Relaxed crystal structures

NaAgO (P42/ncm), relaxed in r2SCAN:
{"group": "P4_2/ncm", "origin": 2, "cell": {"a": 4.111, "c": 10.702}, "sites": [["Na", "4b", 0.75, 0.25, 0.75], ["Ag", "4d", 0, 0, 0], ["O", "4e", 0.25, 0.25, 0.1445]]}
